Triclinic Mo3WOs2Te8 from first principles

Mo3WOs2Te8 was built from Mo2RuTe4 (P-1; itself a constructed crystal) by replacing Ru by Os, then replacing 25% of the Mo by W in an ordered pattern.

How was it computed?
The geometry is from HSE06 (our DFT code, 420 eV cutoff). Values from r2SCAN (our DFT code) follow a separate relaxation.

Computing times, on virtual CPUs of a shared AMD EPYC server
Method | k-points | One run
HSE06 (our DFT code) | 4×4×4 | 2 min on 6 CPUs
HSE06 (VASP) | 2×2×2 | not given
r2SCAN (our DFT code) | 4×4×4 | 2.1 min on 2 CPUs
r2SCAN+rVV10 (VASP) | 4×4×4 | not given
mBEEF (VASP) | 4×4×4 | not given
CAM-B3LYP (VASP) | 2×2×2 | not given
One run is the wall time to compute the 14-atom cell from scratch, at fixed geometry with those k-points, plus any analysis of its bands, orbitals and charges, which differs between methods. Semilocal runs correct the energies, forces and stresses of HSE06 (VASP) for a coarse k-mesh, and a single run's time leaves them out.

Spin-orbit coupling is left out of the properties listed below, though the crystal holds Os, Te and W.

Where are the atoms?
The crystal is triclinic (P1). Its primitive cell in POSCAR format:
Mo3WOs2Te8
1.0
7.0929 -0.0385 -0.0007
-0.5032 7.0551 -0.073
-0.5137 -0.3955 7.1663
W Mo Os Te
1 3 2 8
Direct
0.0828 0.7484 0.4508
0.9166 0.2498 0.5496
0.2518 0.4627 0.5889
0.7484 0.5369 0.4115
0.05 0.4087 0.2495
0.9504 0.5914 0.7501
0.1164 0.2916 0.8889
0.8827 0.7096 0.1109
0.234 0.1241 0.3819
0.765 0.8762 0.6177
0.2813 0.7996 0.7889
0.7198 0.2013 0.2117
0.3784 0.6229 0.27
0.6226 0.3769 0.7296

What does the calculation predict?
Property | Method and value
Band gap (eV) | HSE06 gives 0.78, r2SCAN gives 0.50
Formation energy (eV/atom) | HSE06 gives −0.302, r2SCAN gives −0.264
Volume per atom (Å³) | HSE06 gives 25.59, r2SCAN gives 26.04
Harmonic-mean electron mass (m_e) | HSE06 gives 0.766, r2SCAN gives 0.751

In HSE06 the gap is indirect; the valence edge is mainly Te p; the conduction edge is mainly Os d and Mo d. CAM-B3LYP typically makes a semiconductor's gap 2.5 eV too wide. The hybrid CAM-B3LYP in the program VASP disagrees on the band gap, giving 3.11 eV. PBEsol in the program VASP disagrees on the band gap, giving 0.20 eV.

What is known of its stability?
At 0 K, the machine-learned potential PET-OMAD-S finds no imaginary vibration in a supercell of 56 atoms.